Relaxed point defects in LaAlO3 (R-3c)

Each is one defect in a periodic cell, named by the atoms that it adds and removes. Nearby atoms may have rearranged, and its site needn't be the most stable one. Unless it was free, the lattice is the bulk crystal's, which may come from another functional.

One interstitial Ag atom (AgAl16La16O48, charge +1), loosely relaxed in r2SCAN:
81
Lattice="-5.3686 3.0996 8.7403 -5.3686 -3.0996 -8.7403 0 -6.1991 8.7403" pbc="T T T"
La -5.351 -3.082 -5.43
Al -8.049 -1.563 -4.333
O -6.717 -2.449 -3.363
O -4.195 -2.151 -3.36
O -5.171 -4.69 -3.255
Al -5.42 -3.088 -2.181
O -6.763 -3.912 -1.183
La -5.358 -6.159 -1.088
La -8.044 -1.554 -1.089
O -5.5 -1.497 -1.106
O -4.208 -3.865 -0.874
La -2.667 -1.036 -0.741
Al -2.684 -4.665 0.038
Al -8.051 -4.616 -0.024
O -6.69 -5.506 1.006
O -9.382 -0.861 1.008
O -5.188 -7.748 1.14
O -7.894 -3.108 1.098
La -5.366 -3.082 1.106
O -2.537 -3.071 1.115
O -4.056 -0.798 1.095
O -3.974 -5.381 1.175
O -6.709 -0.694 1.156
O -1.331 -0.651 1.206
Al -8.053 -1.537 2.127
Al -5.332 -6.19 2.185
Al -2.681 -1.537 2.26
O -6.732 -7.016 3.219
La -8.034 -4.746 3.2
O -5.494 -4.635 3.237
O -9.408 -2.426 3.176
O -4.028 -2.376 3.229
O -4.023 -6.843 3.349
La -2.69 -4.649 3.263
O -6.681 -2.284 3.283
O -8.188 -0.004 3.28
La -5.369 0.009 3.269
O -2.845 0.035 3.28
O -1.355 -2.205 3.384
Al -2.682 -7.693 4.326
Al -0.054 -3.126 4.348
Al -5.306 -3.119 4.354
La -8.074 -2.065 5.131
O -6.494 0.822 5.242
O -9.362 -4.051 5.311
O -3.985 -3.96 5.363
O -7.88 -6.247 5.518
La -5.355 -6.191 5.458
O -2.54 -6.209 5.546
O -6.657 -3.888 5.5
O -1.3 -3.816 5.544
O -5.244 -1.572 5.484
La -2.689 -1.523 5.477
O -3.956 0.831 5.576
Al -2.681 -4.571 6.541
Ag -8.038 0.018 6.526
Al -8.054 -4.714 6.582
Al -5.305 0.015 6.563
O -9.432 -5.465 7.581
O -4.075 -5.394 7.623
O -8.202 -3.068 7.569
O -2.845 -3.036 7.61
O -5.556 1.605 7.645
La -5.375 -3.078 7.661
O -6.552 -0.913 7.735
O -4.017 -0.642 7.743
O -6.748 -5.307 7.764
O -1.373 -5.239 7.804
Al -10.687 -6.152 8.773
Al -5.429 -6.154 8.767
O -6.711 -2.432 9.754
La -5.378 0.007 9.81
La -8.05 -4.62 9.852
O -5.234 -4.638 9.882
La -2.7 -4.538 9.917
O -4.002 -2.26 9.903
Al -5.404 -3.083 10.932
O -6.768 -3.885 11.928
O -5.556 -1.52 11.971
O -4.048 -3.767 12.121
La -5.376 -3.109 14.209

One interstitial Ag atom (AgAl16La16O48, charge +3), loosely relaxed in r2SCAN:
81
Lattice="-5.3686 3.0996 8.7403 -5.3686 -3.0996 -8.7403 0 -6.1991 8.7403" pbc="T T T"
La -5.347 -3.098 -5.454
Al -5.377 -6.178 -4.359
Al -8.03 -1.568 -4.365
O -5.325 -4.612 -3.306
O -4.082 -2.202 -3.29
O -6.798 -2.364 -3.175
Al -5.414 -3.124 -2.252
La -2.208 -1.252 -1.453
O -3.935 -3.872 -1.184
La -5.37 -6.204 -1.08
La -8.073 -1.549 -1.084
O -5.452 -1.545 -1.088
O -6.606 -3.976 -0.999
Ag -4.02 -2.324 0.009
O -5.345 -7.704 1.044
O -1.435 -0.671 1.014
O -4.147 -5.296 1.07
O -8.115 -3.084 1.09
O -2.587 -3.101 1.106
O -6.795 -0.701 1.067
O -6.869 -5.495 1.246
O -9.491 -0.8 1.197
O -4.105 -0.775 1.202
La -5.826 -3.395 1.466
Al -5.363 -6.268 2.217
Al -8.106 -1.51 2.214
Al -2.624 -1.522 2.271
O -3.929 -6.93 3.195
O -1.239 -2.283 3.191
O -6.6 -7.119 3.339
La -2.681 -4.654 3.296
O -9.324 -2.411 3.342
O -3.954 -2.445 3.309
O -6.693 -2.272 3.302
O -8.099 -0.021 3.321
La -5.386 0.006 3.317
O -2.712 -0.034 3.324
La -8.165 -4.695 3.384
O -5.446 -4.717 3.387
Al -5.358 -3.102 4.45
O -8.023 -6.164 5.424
O -2.594 -6.13 5.368
O -1.441 -3.724 5.417
La -8.02 -1.553 5.44
O -5.309 -1.529 5.436
O -4.08 0.861 5.417
La -5.36 -6.191 5.462
O -6.797 -3.765 5.467
La -2.691 -1.55 5.472
O -6.713 0.725 5.453
O -9.481 -3.915 5.556
O -4.112 -3.919 5.563
Al -2.675 -4.579 6.539
Al -5.302 -0.038 6.541
Al -8.034 -4.641 6.585
O -1.169 -5.351 7.511
O -6.602 -5.384 7.564
La -5.357 -3.089 7.645
O -3.919 -0.75 7.561
O -3.889 -5.554 7.687
O -9.257 -5.512 7.722
O -8.082 -3.126 7.706
O -2.696 -3.143 7.712
O -6.612 -0.845 7.689
O -5.291 1.535 7.666
Al -5.409 -6.11 8.743
Al -2.738 -1.588 8.723
Al -10.67 -6.16 8.773
Al -7.998 -1.633 8.755
O -5.326 -4.62 9.792
La -2.674 -4.641 9.839
O -4.15 -2.233 9.777
La -5.335 0.003 9.844
La -8.051 -4.661 9.851
O -6.805 -2.361 9.932
Al -5.375 -3.106 10.912
O -3.93 -3.832 11.945
O -6.614 -3.982 12.027
O -5.388 -1.584 12.075
Al -8.05 -4.647 13.046
La -5.247 -3.054 14.114

One interstitial Ag atom (AgAl16La16O48, charge -1), loosely relaxed in r2SCAN:
81
Lattice="-5.3686 3.0996 8.7403 -5.3686 -3.0996 -8.7403 0 -6.1991 8.7403" pbc="T T T"
La -5.384 -3.114 -5.447
Al -8.029 -1.586 -4.374
O -5.373 -4.598 -3.346
O -4.052 -2.221 -3.28
O -6.776 -2.399 -3.243
Al -5.391 -3.117 -2.218
La -2.22 -1.258 -1.463
O -3.973 -4.08 -1.293
O -5.603 -1.465 -1.212
La -5.353 -6.183 -1.095
La -8.051 -1.55 -1.104
O -6.655 -3.962 -1.028
Ag -4.036 -2.327 0.006
O -1.395 -0.689 1.031
O -5.316 -7.719 1.055
O -4.129 -5.322 1.1
O -8.156 -3.084 1.075
O -6.778 -0.723 1.093
O -6.846 -5.526 1.177
O -2.45 -3.184 1.204
O -9.466 -0.783 1.169
O -4.076 -0.565 1.292
La -5.844 -3.402 1.465
Al -5.37 -6.274 2.212
Al -8.118 -1.515 2.21
Al -2.661 -1.534 2.216
O -3.957 -6.952 3.207
O -1.281 -2.255 3.244
O -6.631 -7.118 3.304
La -2.677 -4.636 3.257
O -9.376 -2.381 3.308
O -4.006 -2.431 3.272
O -6.733 -2.278 3.328
O -2.683 -0.057 3.347
O -8.11 -0.022 3.312
La -5.367 -0.005 3.278
La -8.165 -4.698 3.363
O -5.452 -4.734 3.397
Al -5.37 -3.103 4.442
Al -0.025 -3.067 4.372
O -2.602 -6.12 5.344
O -7.988 -6.188 5.444
O -1.418 -3.741 5.435
O -5.306 -1.528 5.422
La -2.664 -1.537 5.445
O -6.693 0.723 5.413
O -4.052 0.834 5.426
La -5.376 -6.213 5.478
O -9.457 -3.872 5.54
O -4.092 -3.896 5.527
O -6.768 -3.772 5.502
La -8.056 -1.547 5.459
Al -2.683 -4.58 6.525
Al -5.305 -0.037 6.527
Al -8.032 -4.639 6.588
O -3.929 -5.526 7.637
O -6.637 -5.352 7.612
O -1.21 -5.33 7.561
O -6.641 -0.836 7.644
O -3.952 -0.769 7.563
O -9.289 -5.5 7.689
O -8.062 -3.161 7.732
La -5.392 -3.103 7.656
O -2.737 -3.132 7.68
O -5.274 1.531 7.663
Al -5.388 -6.157 8.738
Al -8.034 -1.594 8.74
Al -2.751 -1.592 8.711
Al -10.672 -6.16 8.765
O -5.366 -4.591 9.747
La -2.699 -4.666 9.835
La -8.033 -4.647 9.819
O -4.138 -2.253 9.781
La -5.374 -0.005 9.84
O -6.79 -2.403 9.87
Al -5.39 -3.112 10.89
O -3.961 -3.88 11.934
O -6.65 -3.98 11.981
O -5.43 -1.562 12.032
Al -8.052 -4.648 13.037
La -5.256 -3.055 14.11

One interstitial Ag atom (AgAl16La16O48, charge -2, atomic moments summing to 0.8 μB), loosely relaxed in r2SCAN:
81
Lattice="-5.3686 3.0996 8.7403 -5.3686 -3.0996 -8.7403 0 -6.1991 8.7403" pbc="T T T"
La -5.399 -3.116 -5.436
Al -8.029 -1.583 -4.375
O -5.389 -4.6 -3.349
O -6.77 -2.416 -3.268
O -4.042 -2.237 -3.286
Al -5.38 -3.11 -2.203
La -2.217 -1.268 -1.467
O -3.979 -4.167 -1.348
O -5.657 -1.416 -1.279
La -5.347 -6.184 -1.098
La -8.043 -1.553 -1.1
O -6.66 -3.956 -1.037
Ag -4.029 -2.325 0
O -1.393 -0.697 1.035
O -5.318 -7.728 1.062
O -4.121 -5.342 1.092
O -8.166 -3.082 1.073
O -6.774 -0.731 1.093
O -6.828 -5.528 1.158
O -9.466 -0.778 1.167
O -2.395 -3.235 1.274
O -4.075 -0.484 1.345
La -5.836 -3.386 1.462
Al -5.365 -6.273 2.207
Al -8.12 -1.512 2.206
Al -2.674 -1.542 2.2
O -3.964 -6.956 3.209
La -2.683 -4.636 3.246
O -6.638 -7.1 3.301
La -8.129 -4.672 3.337
O -9.382 -2.37 3.307
O -4.013 -2.416 3.282
O -6.741 -2.272 3.344
O -1.285 -2.238 3.266
O -2.665 -0.054 3.347
O -8.118 -0.013 3.295
La -5.37 -0.006 3.279
O -5.432 -4.734 3.398
Al -5.365 -3.103 4.448
Al -0.024 -3.07 4.372
O -2.623 -6.117 5.34
O -7.999 -6.189 5.446
O -1.416 -3.752 5.435
O -5.304 -1.539 5.441
La -2.658 -1.533 5.435
O -6.682 0.719 5.394
O -4.042 0.821 5.431
La -5.375 -6.216 5.489
O -9.452 -3.877 5.529
O -4.089 -3.896 5.528
O -6.762 -3.788 5.496
La -8.051 -1.544 5.459
Al -2.689 -4.579 6.531
Al -5.302 -0.04 6.531
Al -8.034 -4.64 6.587
O -3.933 -5.511 7.644
O -6.646 -5.332 7.63
O -1.227 -5.325 7.58
O -6.647 -0.824 7.645
O -3.957 -0.773 7.57
O -9.297 -5.49 7.692
O -8.048 -3.165 7.732
La -5.402 -3.114 7.665
O -2.735 -3.124 7.675
O -5.257 1.529 7.665
Al -5.378 -6.173 8.737
Al -8.046 -1.578 8.741
Al -2.746 -1.589 8.71
Al -10.677 -6.163 8.767
O -5.376 -4.587 9.746
La -2.708 -4.669 9.837
La -8.018 -4.64 9.812
O -6.777 -2.419 9.847
O -4.126 -2.262 9.785
La -5.376 0.001 9.836
Al -5.388 -3.112 10.891
O -3.97 -3.873 11.949
O -6.66 -3.962 11.983
O -5.425 -1.562 12.031
Al -8.057 -4.649 13.03
La -5.296 -3.08 14.142

One interstitial Ag atom (AgAl16La16O48, atomic moments summing to 0.7 μB), loosely relaxed in r2SCAN:
81
Lattice="-5.3686 3.0996 8.7403 -5.3686 -3.0996 -8.7403 0 -6.1991 8.7403" pbc="T T T"
La -5.352 -3.08 -5.431
Al -8.05 -1.559 -4.33
O -4.205 -2.15 -3.372
O -5.203 -4.686 -3.261
O -6.725 -2.439 -3.343
Al -5.418 -3.092 -2.18
O -6.76 -3.902 -1.175
La -5.354 -6.158 -1.09
La -8.039 -1.558 -1.094
O -5.477 -1.497 -1.104
O -4.222 -3.883 -0.87
La -2.658 -1.025 -0.74
Al -2.685 -4.667 0.039
Al -8.052 -4.614 -0.027
O -6.682 -5.493 1.006
O -9.383 -0.858 1.011
O -5.202 -7.749 1.143
O -7.912 -3.1 1.083
La -5.368 -3.082 1.109
O -2.557 -3.071 1.114
O -4.064 -0.796 1.112
O -6.718 -0.693 1.139
O -3.977 -5.388 1.168
O -1.325 -0.65 1.205
Al -8.053 -1.536 2.118
Al -5.328 -6.191 2.187
Al -2.68 -1.535 2.26
La -8.03 -4.736 3.202
O -5.459 -4.634 3.234
O -9.425 -2.421 3.16
O -4.013 -2.372 3.243
O -6.706 -7.015 3.251
O -4.007 -6.848 3.342
La -2.687 -4.653 3.265
O -6.655 -2.277 3.251
O -8.174 -0.003 3.268
La -5.368 0.007 3.275
O -2.826 0.036 3.286
O -1.354 -2.21 3.372
Al -2.68 -7.703 4.337
Al -5.301 -3.122 4.349
Al -0.061 -3.122 4.348
La -8.084 -2.093 5.098
O -6.5 0.825 5.25
O -9.4 -4.048 5.354
O -3.992 -3.954 5.372
O -7.903 -6.251 5.53
La -5.36 -6.188 5.459
O -2.556 -6.206 5.549
O -6.642 -3.928 5.492
O -1.325 -3.809 5.519
O -5.26 -1.578 5.483
La -2.689 -1.52 5.478
O -3.969 0.824 5.559
Al -2.681 -4.563 6.536
Ag -8.047 -0.006 6.536
Al -8.052 -4.715 6.589
Al -5.313 0.016 6.561
O -9.412 -5.469 7.603
O -4.075 -5.363 7.637
O -8.18 -3.07 7.57
O -2.829 -3.03 7.604
O -5.533 1.608 7.643
La -5.373 -3.082 7.661
O -4.008 -0.641 7.72
O -6.739 -5.315 7.756
O -1.352 -5.244 7.775
O -6.532 -0.918 7.756
Al -10.679 -6.152 8.773
Al -5.428 -6.151 8.77
O -6.727 -2.431 9.772
La -5.382 0.001 9.814
La -8.053 -4.615 9.85
O -5.257 -4.64 9.888
La -2.697 -4.513 9.933
O -4.027 -2.256 9.874
Al -5.407 -3.081 10.933
O -6.76 -3.886 11.945
O -5.544 -1.521 11.975
O -4.053 -3.776 12.119
La -5.378 -3.114 14.203

One interstitial Ag atom (AgAl16La16O48, charge +2, atomic moments summing to 0.9 μB), loosely relaxed in r2SCAN:
81
Lattice="-5.3686 3.0996 8.7403 -5.3686 -3.0996 -8.7403 0 -6.1991 8.7403" pbc="T T T"
La -5.361 -3.105 -5.448
Al -5.381 -6.173 -4.358
Al -8.028 -1.573 -4.365
O -5.345 -4.602 -3.329
O -4.083 -2.2 -3.294
O -6.807 -2.378 -3.182
Al -5.402 -3.12 -2.235
La -2.229 -1.254 -1.441
O -3.926 -3.956 -1.251
La -5.353 -6.181 -1.082
La -8.053 -1.554 -1.084
O -5.518 -1.513 -1.132
O -6.608 -3.979 -0.993
Ag -4.022 -2.325 0.011
O -5.346 -7.695 1.035
O -1.433 -0.667 1.009
O -4.154 -5.292 1.076
O -8.118 -3.08 1.088
O -2.524 -3.135 1.15
O -6.803 -0.692 1.072
O -9.498 -0.802 1.204
O -6.876 -5.485 1.258
O -4.115 -0.691 1.271
La -5.809 -3.391 1.457
Al -5.366 -6.265 2.22
Al -8.107 -1.511 2.216
Al -2.636 -1.528 2.251
O -3.921 -6.927 3.187
O -1.231 -2.268 3.198
O -6.595 -7.118 3.345
La -2.682 -4.64 3.276
O -9.319 -2.426 3.34
O -3.955 -2.446 3.313
O -6.69 -2.275 3.293
O -8.096 -0.024 3.329
La -5.374 -0.001 3.31
O -2.694 -0.045 3.344
La -8.161 -4.696 3.383
O -5.45 -4.716 3.393
Al -5.359 -3.101 4.449
O -8.017 -6.161 5.42
O -2.586 -6.13 5.365
O -1.444 -3.728 5.414
La -8.038 -1.547 5.448
O -5.313 -1.523 5.429
O -4.087 0.874 5.416
La -5.349 -6.205 5.482
O -6.805 -3.757 5.462
La -2.674 -1.545 5.464
O -6.717 0.728 5.463
O -9.485 -3.912 5.563
O -4.12 -3.919 5.572
Al -2.674 -4.582 6.538
Al -5.301 -0.036 6.542
Al -8.03 -4.639 6.59
O -1.161 -5.359 7.497
O -6.595 -5.365 7.563
O -3.911 -0.748 7.553
O -3.884 -5.554 7.684
O -9.252 -5.528 7.716
O -2.695 -3.151 7.722
O -8.067 -3.145 7.724
La -5.369 -3.092 7.659
O -6.607 -0.854 7.684
O -5.291 1.534 7.668
Al -5.399 -6.131 8.745
Al -2.739 -1.588 8.726
Al -10.669 -6.159 8.772
Al -8.009 -1.616 8.753
La -8.044 -4.652 9.837
La -2.681 -4.664 9.838
O -5.34 -4.602 9.773
O -4.155 -2.219 9.782
La -5.361 0.005 9.839
O -6.813 -2.384 9.933
Al -5.378 -3.107 10.907
O -3.924 -3.838 11.932
O -6.605 -3.991 12.033
O -5.388 -1.586 12.078
Al -8.049 -4.645 13.048
La -5.244 -3.054 14.111
